Relaxed crystal structures

Sn2P2S6 (Pc), relaxed in r2SCAN+rVV10:
{"group": "Pn", "cell": {"a": 9.571, "b": 7.459, "c": 6.541, "beta": 90.71}, "sites": [["Sn", "2a", 0.282, 0.1129, 0.959], ["Sn", "2a", 0.7901, 0.3689, 0.0191], ["P", "2a", 0.0584, 0.1444, 0.4127], ["P", "2a", 0.9266, 0.3649, 0.5349], ["S", "2a", 0.2529, 0.2394, 0.3732], ["S", "2a", 0.7367, 0.2515, 0.5742], ["S", "2a", 0.9553, 0.0648, 0.1526], ["S", "2a", 0.0173, 0.4525, 0.7978], ["S", "2a", 0.041, 0.9461, 0.6223], ["S", "2a", 0.9373, 0.5548, 0.3122]]}

BPS3 (P213), relaxed in r2SCAN+rVV10:
{"group": "P2_13", "cell": {"a": 7.758}, "sites": [["B", "4a", 0.2108, 0.2108, 0.2108], ["P", "4a", 0.5606, 0.5606, 0.5606], ["S", "12b", 0.2089, 0.3797, 0.0488]]}

BPS3 (P213), relaxed in r2SCAN+rVV10:
{"group": "P2_13", "cell": {"a": 8.094}, "sites": [["B", "4a", 0.0543, 0.0543, 0.0543], ["P", "4a", 0.6602, 0.6602, 0.6602], ["S", "12b", 0.9728, 0.2367, 0.9532]]}

(PH4)(HS) (P4/nmm), relaxed in r2SCAN+rVV10:
{"group": "P4/nmm", "origin": 1, "cell": {"a": 6.296, "c": 3.864}, "sites": [["P", "2a", 0, 0, 0], ["S", "2c", 0, 0.5, 0.4037], ["H", "2c", 0, 0.5, 0.0564], ["H", "8i", 0, 0.1804, 0.7836]]}

B3PS6 (R3), relaxed in r2SCAN+rVV10:
{"group": "R3", "cell": {"a": 11.296, "c": 6.702}, "sites": [["P", "3a", 0, 0, 0], ["B", "9b", 0.2264, 0.9366, 0.0241], ["S", "9b", 0.0935, 0.9014, 0.8452], ["S", "9b", 0.2086, 0.9697, 0.2869]]}

BPS3 (P213), relaxed in r2SCAN:
{"group": "P2_13", "cell": {"a": 8.614}, "sites": [["B", "4a", 0.1228, 0.1228, 0.1228], ["P", "4a", 0.6124, 0.6124, 0.6124], ["S", "12b", 0.0835, 0.2866, -0.0035]]}

BPS3 (P212121), relaxed in r2SCAN+rVV10:
{"group": "P2_12_12_1", "cell": {"a": 5.655, "b": 8.321, "c": 9.727}, "sites": [["B", "4a", 0.2334, 0.181, 0.1865], ["P", "4a", 0.1013, 0.9421, 0.4114], ["S", "4a", 0.0801, 0.1903, 0.3489], ["S", "4a", 0.1333, 0.0026, 0.6246], ["S", "4a", 0.2383, 0.6345, 0.5856]]}
